Relaxed structures from a DFT study of interstitial Ru in GaN (P63mc)

They can include metastable forms and reference structures, such as a clean host or a free molecule. Learned potentials proposed many of the starting structures, and made any amorphous part.

A periodic cell (Ga78N78Ru), relaxed in HSE06:
157
Lattice="11.1438 -2.7574 5.1846 -1.592 -8.2721 10.3692 6.3679 -5.5148 -10.3692" pbc="T T T"
N 7.953 -6.438 -8.43
Ga 6.361 -7.356 -7.788
N 9.549 -7.35 -5.855
N 6.364 -7.358 -5.842
N 12.756 -7.361 -5.846
N 4.789 -4.602 -5.824
Ga 11.152 -6.451 -5.253
Ga 6.375 -9.186 -5.188
Ga 9.559 -9.178 -5.192
Ga 4.787 -6.437 -5.186
Ga 7.953 -6.439 -5.223
N 7.924 -6.453 -3.289
N 11.169 -6.463 -3.326
N 6.369 -9.194 -3.234
N 9.553 -9.187 -3.244
N 12.739 -9.188 -3.215
N 15.918 -9.188 -3.232
N 4.773 -6.436 -3.231
N 3.192 -3.681 -3.221
N 6.374 -3.675 -3.246
Ga 4.785 -10.109 -2.593
Ga 7.964 -10.103 -2.598
Ga 11.139 -10.097 -2.593
Ga 14.332 -10.111 -2.594
Ga 6.364 -7.356 -2.596
Ga 15.916 -7.351 -2.593
Ga 9.535 -7.324 -2.637
Ga 12.722 -7.343 -2.582
Ga 4.794 -4.598 -2.595
Ga 7.977 -4.621 -2.636
Ru 9.973 -5.271 -0.89
N 9.436 -7.426 -0.672
N 7.836 -4.648 -0.668
N 6.357 -12.876 -0.638
N 4.773 -10.12 -0.641
N 7.941 -10.134 -0.644
N 11.139 -10.1 -0.636
N 14.357 -10.137 -0.643
N 3.173 -7.361 -0.636
N 6.319 -7.378 -0.638
N 12.797 -7.429 -0.618
N 4.748 -4.6 -0.64
N 3.179 -1.84 -0.637
Ga 7.948 -11.963 -0.008
Ga 14.344 -11.961 -0.005
Ga 4.778 -11.944 0.017
Ga 11.128 -11.933 -0.005
Ga 12.777 -9.256 0.005
Ga 3.19 -9.196 0.002
Ga 6.355 -9.206 -0.004
Ga 9.521 -9.224 -0.005
Ga 4.753 -6.437 0.004
Ga 14.357 -6.433 0.007
Ga 3.182 -3.672 0.017
Ga 6.319 -3.679 0.003
Ga 1.58 -0.927 -0.01
Ga 7.868 -6.482 0.077
Ga 11.26 -6.721 0.239
N 9.553 -14.705 1.944
N 14.339 -11.953 1.946
N 7.956 -11.95 1.944
N 11.144 -11.937 1.947
N 6.368 -9.189 1.949
N 9.544 -9.19 1.945
N 4.775 -11.945 1.961
N 3.206 -9.188 1.953
N 12.752 -9.203 1.957
N 1.604 -6.424 1.965
N 4.775 -6.43 1.96
N 7.943 -6.441 2.007
N 3.188 -3.673 1.96
N 6.359 -3.68 1.956
N 11.177 -6.507 2.117
N 9.504 -3.613 2.118
Ga 6.362 -12.874 2.573
Ga 9.552 -12.864 2.57
Ga 12.741 -12.857 2.573
Ga 4.785 -10.11 2.597
Ga 7.955 -10.109 2.577
Ga 11.143 -10.093 2.575
Ga 14.338 -10.124 2.597
Ga 3.187 -7.353 2.599
Ga 6.346 -7.365 2.621
Ga 9.526 -7.377 2.647
Ga 1.594 -4.588 2.592
Ga 4.769 -4.595 2.603
Ga 7.923 -4.603 2.649
Ga 11.132 -4.603 2.577
Ga 3.179 -1.835 2.573
Ga 6.371 -1.838 2.581
Ga 12.797 -7.393 2.672
N 6.364 -12.873 4.514
N 9.565 -12.858 4.521
N 12.761 -12.875 4.512
N 1.675 -10.111 4.547
N 4.809 -10.11 4.547
N 7.967 -10.091 4.52
N 11.146 -10.075 4.514
N 1.605 -4.573 4.543
N 11.136 -4.6 4.541
N 14.322 -15.604 4.601
N 6.363 -7.354 4.567
N 9.538 -7.36 4.584
N 12.748 -7.362 4.598
N 3.198 -7.346 4.553
N 4.782 -4.589 4.552
N 7.947 -4.603 4.586
Ga 7.946 -11.933 5.115
Ga 11.188 -11.918 5.088
Ga 12.723 -14.693 5.204
Ga 4.786 -11.95 5.174
Ga 3.234 -9.185 5.191
Ga 6.385 -9.192 5.197
Ga 9.552 -9.2 5.198
Ga 12.737 -9.2 5.206
Ga 1.619 -6.399 5.187
Ga 4.779 -6.423 5.196
Ga 7.952 -6.439 5.212
Ga 11.14 -6.437 5.185
Ga 6.365 -3.668 5.204
Ga 9.549 -3.675 5.185
N 7.949 -11.911 7.043
N 11.251 -11.887 7
N 3.191 -9.19 7.146
N 1.593 -6.432 7.142
N 4.774 -6.425 7.146
N 11.142 -6.437 7.138
N 12.728 -14.698 7.156
N 6.372 -9.186 7.15
N 9.555 -9.201 7.152
N 7.961 -6.439 7.157
Ga 9.641 -12.817 7.477
Ga 12.749 -12.853 7.773
Ga 1.598 -10.115 7.781
Ga 4.784 -10.117 7.775
Ga 7.96 -10.125 7.783
Ga 11.159 -10.11 7.776
Ga -0.001 -7.351 7.781
Ga 3.185 -7.35 7.776
Ga 9.556 -7.36 7.78
Ga 6.364 -7.347 7.779
N 9.952 -12.654 9.361
N 4.769 -10.11 9.733
N 11.182 -10.053 9.733
N 7.92 -10.021 9.748
N 3.18 -7.353 9.73
N 9.564 -7.355 9.732
N 6.353 -7.315 9.731
Ga 11.28 -11.879 10.382
Ga 3.175 -9.19 10.362
Ga 9.568 -9.181 10.377
Ga 6.326 -9.128 10.37
Ga 7.764 -11.706 10.609
N 11.144 -11.953 12.324
N 6.362 -9.178 12.32
N 9.549 -9.193 12.334
Ga 7.951 -10.041 13.044

A periodic cell (Ga78N78Ru, charge +1, net moment 1 μB), relaxed in HSE06:
157
Lattice="11.1438 -2.7574 5.1846 -1.592 -8.2721 10.3692 6.3679 -5.5148 -10.3692" pbc="T T T"
N 7.828 -6.509 -8.346
Ga 6.27 -7.407 -7.732
N 6.336 -7.366 -5.794
N 9.546 -7.35 -5.808
N 12.737 -7.351 -5.831
N 4.768 -4.598 -5.818
Ga 6.355 -9.2 -5.179
Ga 4.759 -6.43 -5.168
Ga 7.94 -6.448 -5.185
Ga 11.147 -6.434 -5.185
N 6.353 -9.184 -3.232
N 9.563 -9.182 -3.246
N 12.727 -9.182 -3.237
N 15.876 -9.198 -3.231
N 4.766 -6.425 -3.219
N 7.954 -6.443 -3.234
N 11.147 -6.43 -3.234
N 3.182 -3.66 -3.212
N 6.368 -3.693 -3.24
Ga 7.961 -10.069 -2.651
Ga 4.778 -10.114 -2.584
Ga 11.147 -10.102 -2.601
Ga 14.297 -10.118 -2.588
Ga 15.897 -7.361 -2.585
Ga 6.358 -7.344 -2.595
Ga 9.555 -7.344 -2.605
Ga 12.735 -7.348 -2.593
Ga 4.77 -4.589 -2.587
Ga 7.963 -4.607 -2.603
N 7.97 -9.968 -0.694
N 9.566 -7.326 -0.653
N 7.973 -4.609 -0.651
N 6.375 -12.88 -0.598
N 4.779 -10.114 -0.63
N 11.163 -10.082 -0.645
N 14.324 -10.112 -0.635
N 3.182 -7.352 -0.633
N 6.358 -7.33 -0.641
N 12.748 -7.341 -0.639
N 4.771 -4.581 -0.634
N 11.154 -4.589 -0.637
N 3.177 -1.821 -0.601
Ga 8.05 -11.723 -0.152
Ga 4.773 -11.947 0.023
Ga 11.213 -11.91 -0.001
Ga 14.348 -11.946 0.005
Ga 3.184 -9.189 0.007
Ga 6.34 -9.151 0
Ga 12.75 -9.172 0.004
Ga 9.596 -9.136 -0.005
Ga 4.766 -6.423 0
Ga 7.966 -6.436 -0.009
Ga 11.156 -6.426 -0.012
Ga 14.33 -6.424 0.011
Ga 3.18 -3.673 0.02
Ga 6.389 -3.715 -0.006
Ga 1.324 -1.071 -0.042
Ru 7.939 -13.8 0.781
N 6.365 -9.195 1.947
N 9.555 -9.197 1.942
N 11.139 -6.451 1.94
N 7.958 -6.438 1.944
N 6.362 -3.676 1.941
N 9.532 -3.675 1.938
N 9.567 -14.699 1.974
N 4.753 -11.948 1.968
N 7.97 -11.947 1.976
N 11.176 -11.933 1.951
N 14.339 -11.947 1.958
N 3.183 -9.19 1.96
N 12.742 -9.181 1.957
N 1.59 -6.438 1.958
N 4.773 -6.435 1.952
N 3.171 -3.693 1.964
Ga 11.107 -4.617 2.538
Ga 6.304 -12.875 2.634
Ga 12.755 -12.866 2.598
Ga 9.618 -12.831 2.645
Ga 4.77 -10.107 2.597
Ga 7.959 -10.1 2.586
Ga 11.155 -10.097 2.596
Ga 14.326 -10.109 2.599
Ga 3.182 -7.352 2.595
Ga 6.366 -7.352 2.582
Ga 9.544 -7.359 2.586
Ga 12.736 -7.346 2.598
Ga 1.574 -4.607 2.599
Ga 4.774 -4.599 2.586
Ga 7.948 -4.603 2.584
Ga 3.149 -1.887 2.632
Ga 6.384 -1.847 2.589
N 12.741 -12.868 4.549
N 7.956 -10.127 4.532
N 11.147 -10.111 4.547
N 6.366 -7.361 4.529
N 9.521 -7.389 4.536
N 10.986 -4.686 4.491
N 4.767 -4.591 4.532
N 7.916 -4.608 4.534
N 14.328 -15.633 4.553
N 6.362 -12.879 4.563
N 9.565 -12.861 4.574
N 1.597 -10.106 4.556
N 4.777 -10.115 4.55
N 3.187 -7.352 4.553
N 12.729 -7.347 4.554
N 1.586 -4.593 4.553
Ga 12.734 -14.703 5.187
Ga 4.767 -11.957 5.182
Ga 7.957 -11.956 5.184
Ga 11.159 -11.943 5.203
Ga 3.188 -9.192 5.183
Ga 6.375 -9.193 5.167
Ga 9.543 -9.217 5.183
Ga 12.736 -9.192 5.19
Ga 11.099 -6.505 5.193
Ga 1.596 -6.432 5.184
Ga 4.787 -6.428 5.161
Ga 7.946 -6.445 5.18
Ga 3.184 -3.679 5.177
Ga 6.345 -3.674 5.181
Ga 9.467 -3.68 5.191
N 12.731 -14.701 7.138
N 7.959 -11.956 7.137
N 11.15 -11.949 7.149
N 3.196 -9.193 7.15
N 6.389 -9.189 7.118
N 9.553 -9.21 7.134
N 11.115 -6.467 7.141
N 4.806 -6.416 7.107
N 7.96 -6.438 7.133
N 1.595 -6.423 7.152
Ga 4.815 -10.128 7.713
Ga 3.222 -7.331 7.715
Ga 9.556 -12.867 7.775
Ga 12.738 -12.868 7.785
Ga 1.59 -10.095 7.791
Ga 7.969 -10.121 7.772
Ga 11.146 -10.114 7.783
Ga 0.01 -7.362 7.793
Ga 6.375 -7.355 7.767
Ga 9.531 -7.382 7.781
N 3.3 -7.285 9.649
N 4.908 -10.168 9.671
N 7.998 -10.117 9.725
N 11.158 -10.112 9.739
N 6.402 -7.355 9.724
N 9.554 -7.368 9.734
Ga 3.427 -9.224 10.217
Ga 7.963 -11.952 10.355
Ga 11.15 -11.947 10.373
Ga 6.444 -9.184 10.369
Ga 9.574 -9.199 10.382
N 11.132 -11.954 12.341
N 6.378 -9.19 12.319
N 9.563 -9.199 12.343
Ga 7.966 -10.117 12.968

A periodic cell (Ga78N78Ru, charge +2), relaxed in HSE06:
157
Lattice="11.1438 -2.7574 5.1846 -1.592 -8.2721 10.3692 6.3679 -5.5148 -10.3692" pbc="T T T"
N 7.957 -6.436 -8.422
Ga 6.358 -7.361 -7.777
N 6.366 -7.355 -5.825
N 12.727 -7.361 -5.822
N 9.548 -7.349 -5.814
N 4.777 -4.598 -5.826
Ga 6.396 -9.189 -5.177
Ga 9.559 -9.188 -5.178
Ga 4.781 -6.431 -5.185
Ga 7.949 -6.425 -5.2
Ga 11.147 -6.441 -5.184
N 6.378 -9.193 -3.212
N 9.553 -9.176 -3.202
N 12.731 -9.197 -3.213
N 15.918 -9.192 -3.234
N 4.781 -6.433 -3.232
N 7.943 -6.414 -3.25
N 11.161 -6.423 -3.242
N 3.189 -3.672 -3.231
N 6.362 -3.669 -3.236
Ga 9.549 -7.297 -2.663
Ga 4.782 -10.114 -2.591
Ga 7.965 -10.111 -2.594
Ga 11.143 -10.11 -2.595
Ga 14.332 -10.113 -2.595
Ga 12.739 -7.353 -2.592
Ga 15.911 -7.358 -2.592
Ga 6.37 -7.347 -2.593
Ga 4.778 -4.594 -2.593
Ga 7.952 -4.579 -2.599
N 6.206 -12.96 -0.706
N 9.55 -7.169 -0.705
N 11.162 -4.569 -0.652
N 4.779 -10.115 -0.636
N 7.978 -10.121 -0.595
N 11.125 -10.12 -0.596
N 14.325 -10.115 -0.637
N 3.188 -7.353 -0.635
N 6.373 -7.353 -0.635
N 12.735 -7.358 -0.636
N 4.775 -4.593 -0.639
N 7.946 -4.555 -0.646
N 3.18 -1.831 -0.635
Ga 7.698 -12.098 -0.122
Ga 11.404 -12.096 -0.121
Ga 9.551 -8.891 -0.12
Ga 4.691 -11.947 -0.002
Ga 14.412 -11.944 0.001
Ga 6.35 -9.18 0.026
Ga 12.755 -9.184 0.025
Ga 4.773 -6.429 0.006
Ga 7.915 -6.364 0.001
Ga 11.191 -6.373 -0.004
Ga 14.337 -6.433 0
Ga 3.186 -3.68 0.005
Ga 6.353 -3.662 0.001
Ga 9.563 -3.682 -0.006
Ga 1.55 -0.993 0
Ru 9.551 -11.029 0.711
N 4.77 -11.946 1.944
N 7.971 -11.941 1.935
N 11.132 -11.939 1.937
N 14.331 -11.946 1.949
N 9.552 -9.211 1.938
N 7.957 -6.437 1.948
N 11.145 -6.444 1.942
N 9.548 -3.682 1.947
N 9.547 -14.727 1.967
N 3.178 -9.189 1.952
N 6.346 -9.18 1.968
N 12.758 -9.181 1.966
N 1.599 -6.431 1.966
N 4.773 -6.43 1.96
N 3.185 -3.678 1.958
N 6.364 -3.681 1.953
Ga 6.337 -12.881 2.587
Ga 9.552 -12.938 2.649
Ga 12.762 -12.883 2.592
Ga 4.753 -10.11 2.598
Ga 7.896 -10.075 2.649
Ga 14.348 -10.108 2.602
Ga 3.185 -7.353 2.603
Ga 6.356 -7.338 2.604
Ga 9.552 -7.328 2.589
Ga 12.749 -7.339 2.6
Ga 1.598 -4.596 2.601
Ga 4.773 -4.595 2.601
Ga 7.956 -4.59 2.593
Ga 11.135 -4.602 2.587
Ga 3.172 -1.854 2.602
Ga 6.371 -1.855 2.599
Ga 11.21 -10.072 2.653
N 14.285 -15.635 4.536
N 6.369 -12.859 4.526
N 12.732 -12.866 4.533
N 1.601 -10.113 4.547
N 4.77 -10.111 4.546
N 9.551 -7.372 4.527
N 12.739 -7.353 4.548
N 7.951 -4.6 4.543
N 11.113 -4.629 4.537
N 9.555 -12.867 4.564
N 7.959 -10.113 4.564
N 11.153 -10.106 4.57
N 3.19 -7.352 4.561
N 6.369 -7.355 4.556
N 1.61 -4.594 4.56
N 4.776 -4.597 4.56
Ga 12.712 -14.708 5.186
Ga 7.955 -11.954 5.19
Ga 4.771 -11.946 5.182
Ga 11.151 -11.947 5.196
Ga 14.323 -11.943 5.186
Ga 3.183 -9.19 5.192
Ga 6.356 -9.197 5.185
Ga 9.553 -9.194 5.196
Ga 12.752 -9.184 5.205
Ga 11.138 -6.456 5.185
Ga 1.6 -6.43 5.187
Ga 4.778 -6.434 5.19
Ga 7.968 -6.435 5.17
Ga 6.366 -3.682 5.192
Ga 9.537 -3.686 5.182
N 12.734 -14.705 7.137
N 7.961 -11.955 7.133
N 11.151 -11.944 7.14
N 6.371 -9.211 7.128
N 9.558 -9.192 7.142
N 7.987 -6.431 7.12
N 11.154 -6.437 7.135
N 3.182 -9.18 7.156
N 1.58 -6.439 7.165
N 4.79 -6.439 7.166
Ga -0.045 -7.38 7.704
Ga 6.418 -7.377 7.706
Ga 9.559 -12.858 7.766
Ga 12.736 -12.868 7.779
Ga 1.591 -10.11 7.776
Ga 4.773 -10.109 7.775
Ga 7.969 -10.12 7.767
Ga 11.153 -10.107 7.78
Ga 9.571 -7.355 7.774
Ga 3.185 -7.347 7.773
N 4.77 -10.091 9.732
N 7.985 -10.132 9.717
N 11.159 -10.104 9.737
N 6.53 -7.44 9.664
N 9.598 -7.354 9.726
N 3.183 -7.327 9.772
Ga 11.16 -11.943 10.354
Ga 6.403 -9.258 10.364
Ga 3.177 -9.203 10.395
Ga 9.559 -9.192 10.352
N 11.138 -11.971 12.307
N 6.357 -9.192 12.311
N 9.529 -9.186 12.304
Ga 7.95 -10.118 12.955

A periodic cell (Ga78N78Ru, charge +2), relaxed in HSE06:
157
Lattice="11.1438 -2.7574 5.1846 -1.592 -8.2721 10.3692 6.3679 -5.5148 -10.3692" pbc="T T T"
N 7.971 -6.427 -8.435
Ga 6.337 -7.367 -7.782
N 9.555 -7.353 -5.805
N 12.731 -7.352 -5.837
N 6.369 -7.345 -5.844
N 4.769 -4.597 -5.823
Ga 6.357 -9.184 -5.2
Ga 4.771 -6.432 -5.188
Ga 7.955 -6.44 -5.18
Ga 11.151 -6.433 -5.173
N 6.351 -9.172 -3.25
N 9.568 -9.181 -3.242
N 12.733 -9.191 -3.233
N 15.914 -9.19 -3.241
N 4.77 -6.427 -3.236
N 7.96 -6.441 -3.237
N 11.151 -6.429 -3.23
N 3.181 -3.666 -3.213
N 6.37 -3.697 -3.242
Ga 7.957 -10.056 -2.663
Ga 4.778 -10.105 -2.593
Ga 11.147 -10.111 -2.592
Ga 14.318 -10.116 -2.592
Ga 12.736 -7.354 -2.59
Ga 15.896 -7.353 -2.587
Ga 6.36 -7.337 -2.599
Ga 9.559 -7.343 -2.603
Ga 4.772 -4.595 -2.594
Ga 7.969 -4.606 -2.603
N 7.957 -9.927 -0.705
N 9.57 -7.327 -0.653
N 7.984 -4.617 -0.652
N 6.385 -12.88 -0.596
N 4.781 -10.111 -0.635
N 11.143 -10.116 -0.636
N 14.329 -10.114 -0.642
N 3.183 -7.352 -0.639
N 12.744 -7.356 -0.638
N 6.354 -7.313 -0.646
N 4.769 -4.577 -0.637
N 11.158 -4.59 -0.633
N 3.182 -1.812 -0.597
Ga 7.959 -11.649 -0.121
Ga 1.329 -1.069 -0.122
Ga 4.758 -11.939 0.026
Ga 11.162 -11.942 0.025
Ga 14.332 -11.946 -0.001
Ga 3.181 -9.187 0.006
Ga 12.745 -9.191 0
Ga 6.323 -9.122 0.001
Ga 9.599 -9.131 -0.004
Ga 4.76 -6.42 0.001
Ga 7.971 -6.44 -0.006
Ga 11.159 -6.429 -0.015
Ga 14.327 -6.433 0.007
Ga 3.177 -3.689 0.025
Ga 6.402 -3.744 -0.006
Ru 7.959 -13.787 0.711
N 9.539 -14.697 1.937
N 7.96 -11.969 1.938
N 6.364 -9.195 1.948
N 9.553 -9.202 1.942
N 11.137 -6.457 1.937
N 7.956 -6.44 1.947
N 6.357 -3.678 1.942
N 9.528 -3.672 1.935
N 4.753 -11.938 1.967
N 11.166 -11.939 1.966
N 14.333 -11.949 1.953
N 3.18 -9.188 1.959
N 12.74 -9.188 1.953
N 1.592 -6.437 1.958
N 4.772 -6.439 1.953
N 3.179 -3.698 1.967
Ga 11.098 -4.623 2.519
Ga 12.756 -12.866 2.601
Ga 6.303 -12.833 2.649
Ga 4.764 -10.096 2.603
Ga 7.959 -10.086 2.589
Ga 11.156 -10.097 2.599
Ga 14.329 -10.109 2.591
Ga 3.181 -7.353 2.601
Ga 9.542 -7.36 2.587
Ga 12.735 -7.354 2.591
Ga 6.363 -7.349 2.593
Ga 1.579 -4.612 2.602
Ga 4.778 -4.614 2.599
Ga 7.949 -4.604 2.585
Ga 3.184 -1.91 2.648
Ga 6.394 -1.855 2.591
Ga 9.618 -12.83 2.653
N 14.33 -15.63 4.548
N 12.74 -12.868 4.55
N 7.958 -10.13 4.527
N 11.147 -10.111 4.548
N 6.358 -7.358 4.543
N 9.52 -7.387 4.537
N 12.731 -7.347 4.55
N 10.981 -4.689 4.478
N 4.767 -4.604 4.547
N 7.917 -4.606 4.536
N 6.366 -12.871 4.564
N 9.561 -12.864 4.57
N 1.597 -10.11 4.561
N 4.777 -10.113 4.556
N 3.184 -7.355 4.56
N 1.587 -4.593 4.555
Ga 12.731 -14.701 5.186
Ga 4.764 -11.955 5.184
Ga 7.96 -11.952 5.196
Ga 11.159 -11.942 5.205
Ga 3.186 -9.192 5.19
Ga 6.376 -9.193 5.17
Ga 9.546 -9.215 5.184
Ga 12.737 -9.196 5.189
Ga 11.102 -6.508 5.184
Ga 1.599 -6.431 5.191
Ga 4.774 -6.44 5.192
Ga 7.944 -6.444 5.182
Ga 3.186 -3.684 5.185
Ga 6.344 -3.679 5.186
Ga 9.467 -3.676 5.183
N 12.729 -14.704 7.136
N 7.965 -11.951 7.142
N 6.395 -9.189 7.12
N 9.562 -9.195 7.135
N 7.958 -6.435 7.135
N 11.141 -6.437 7.132
N 11.151 -11.946 7.15
N 3.197 -9.197 7.166
N 1.593 -6.419 7.167
N 4.771 -6.44 7.156
Ga 4.825 -10.135 7.705
Ga 9.561 -12.866 7.78
Ga 12.737 -12.868 7.787
Ga 1.592 -10.105 7.773
Ga 7.979 -10.113 7.773
Ga 11.149 -10.112 7.785
Ga 0.005 -7.355 7.775
Ga 3.182 -7.354 7.774
Ga 6.372 -7.357 7.774
Ga 9.542 -7.362 7.776
N 4.937 -10.198 9.664
N 8.006 -10.112 9.726
N 11.161 -10.109 9.744
N 6.365 -7.359 9.732
N 9.55 -7.356 9.728
N 3.165 -7.363 9.773
Ga 3.444 -9.339 10.248
Ga 7.967 -11.95 10.351
Ga 11.152 -11.946 10.372
Ga 6.452 -9.187 10.37
Ga 9.579 -9.189 10.376
N 11.132 -11.954 12.35
N 6.371 -9.19 12.318
N 9.561 -9.193 12.342
Ga 7.965 -10.115 12.962

A periodic cell (Ga78N78Ru, charge +1, net moment 1 μB), relaxed in HSE06:
157
Lattice="11.1438 -2.7574 5.1846 -1.592 -8.2721 10.3692 6.3679 -5.5148 -10.3692" pbc="T T T"
N 7.957 -6.437 -8.428
Ga 6.366 -7.355 -7.784
N 6.37 -7.355 -5.835
N 9.551 -7.352 -5.849
N 12.758 -7.364 -5.846
N 4.787 -4.602 -5.826
Ga 11.156 -6.456 -5.259
Ga 6.376 -9.185 -5.19
Ga 4.789 -6.437 -5.188
Ga 7.959 -6.436 -5.219
N 11.168 -6.467 -3.32
N 7.944 -6.441 -3.267
N 6.371 -9.192 -3.235
N 9.553 -9.199 -3.244
N 12.741 -9.193 -3.22
N 15.922 -9.191 -3.231
N 4.776 -6.435 -3.233
N 3.187 -3.68 -3.224
N 6.362 -3.669 -3.245
Ga 9.545 -7.36 -2.664
Ga 7.951 -4.596 -2.664
Ga 4.783 -10.107 -2.594
Ga 7.958 -10.11 -2.599
Ga 11.146 -10.105 -2.595
Ga 14.337 -10.114 -2.596
Ga 6.364 -7.357 -2.6
Ga 12.733 -7.353 -2.595
Ga 15.92 -7.354 -2.595
Ga 4.784 -4.601 -2.598
Ru 9.979 -5.267 -0.883
N 9.443 -7.379 -0.66
N 7.88 -4.668 -0.659
N 6.361 -12.874 -0.638
N 4.769 -10.124 -0.644
N 7.943 -10.125 -0.645
N 11.137 -10.091 -0.637
N 14.36 -10.136 -0.645
N 3.168 -7.362 -0.639
N 6.304 -7.387 -0.644
N 12.799 -7.429 -0.629
N 4.757 -4.604 -0.643
N 3.182 -1.839 -0.638
Ga 7.952 -11.962 -0.005
Ga 14.345 -11.96 -0.004
Ga 4.779 -11.948 0.016
Ga 11.127 -11.931 -0.003
Ga 12.783 -9.263 0.003
Ga 3.189 -9.197 -0.001
Ga 6.346 -9.216 -0.002
Ga 9.52 -9.226 -0.002
Ga 4.741 -6.44 0.005
Ga 14.36 -6.434 0.007
Ga 3.184 -3.671 0.015
Ga 6.316 -3.679 0.004
Ga 1.584 -0.925 -0.008
Ga 7.824 -6.508 0.09
Ga 11.267 -6.769 0.235
N 9.556 -14.705 1.948
N 14.337 -11.953 1.946
N 7.958 -11.948 1.947
N 11.144 -11.936 1.949
N 6.367 -9.189 1.948
N 9.547 -9.184 1.942
N 6.366 -3.682 1.95
N 4.776 -11.946 1.96
N 3.202 -9.188 1.951
N 12.75 -9.2 1.954
N 1.603 -6.426 1.962
N 4.775 -6.432 1.958
N 7.942 -6.442 2.005
N 3.191 -3.674 1.958
N 11.17 -6.498 2.093
N 9.509 -3.622 2.093
Ga 6.363 -12.873 2.573
Ga 9.554 -12.864 2.574
Ga 12.74 -12.856 2.578
Ga 4.784 -10.111 2.594
Ga 7.955 -10.107 2.577
Ga 11.145 -10.096 2.579
Ga 14.338 -10.123 2.595
Ga 3.186 -7.353 2.598
Ga 6.341 -7.367 2.625
Ga 9.525 -7.376 2.65
Ga 1.596 -4.588 2.589
Ga 4.771 -4.597 2.6
Ga 11.14 -4.598 2.579
Ga 3.181 -1.836 2.574
Ga 6.374 -1.839 2.579
Ga 12.793 -7.39 2.67
Ga 7.925 -4.605 2.651
N 6.364 -12.872 4.52
N 9.564 -12.86 4.532
N 12.755 -12.874 4.522
N 1.672 -10.113 4.544
N 4.808 -10.11 4.545
N 7.968 -10.089 4.52
N 11.145 -10.082 4.522
N 1.605 -4.573 4.541
N 4.784 -4.591 4.549
N 11.14 -4.598 4.536
N 14.324 -15.61 4.595
N 6.364 -7.353 4.567
N 9.543 -7.357 4.581
N 12.749 -7.36 4.592
N 3.196 -7.346 4.552
N 7.953 -4.604 4.582
Ga 7.945 -11.929 5.109
Ga 11.184 -11.921 5.105
Ga 12.726 -14.696 5.2
Ga 4.781 -11.947 5.166
Ga 3.239 -9.184 5.19
Ga 6.383 -9.19 5.193
Ga 9.553 -9.197 5.196
Ga 12.736 -9.198 5.202
Ga 1.623 -6.395 5.186
Ga 4.78 -6.425 5.194
Ga 7.954 -6.44 5.211
Ga 11.143 -6.433 5.188
Ga 3.193 -3.669 5.169
Ga 6.368 -3.673 5.199
Ga 9.553 -3.677 5.187
N 7.943 -11.911 7.049
N 11.226 -11.902 7.04
N 3.188 -9.189 7.143
N 6.369 -9.184 7.146
N 9.555 -9.199 7.15
N 1.593 -6.434 7.14
N 4.773 -6.427 7.144
N 11.145 -6.435 7.138
N 12.731 -14.701 7.152
N 7.962 -6.439 7.154
Ga 9.621 -12.828 7.459
Ga 12.758 -12.86 7.771
Ga 1.601 -10.115 7.783
Ga 4.78 -10.107 7.775
Ga 7.958 -10.111 7.772
Ga 11.158 -10.099 7.774
Ga 9.558 -7.356 7.778
Ga 0 -7.348 7.783
Ga 3.185 -7.35 7.777
Ga 6.365 -7.344 7.776
N 9.917 -12.666 9.451
N 4.775 -10.115 9.733
N 11.18 -10.051 9.73
N 7.922 -10.016 9.738
N 3.182 -7.353 9.73
N 9.565 -7.353 9.731
N 6.353 -7.309 9.728
Ga 11.321 -11.854 10.389
Ga 3.176 -9.189 10.365
Ga 9.57 -9.173 10.379
Ga 6.323 -9.117 10.37
Ga 7.728 -11.673 10.605
N 11.146 -11.951 12.316
N 6.366 -9.179 12.319
N 9.55 -9.193 12.331
Ga 7.954 -10.043 13.041
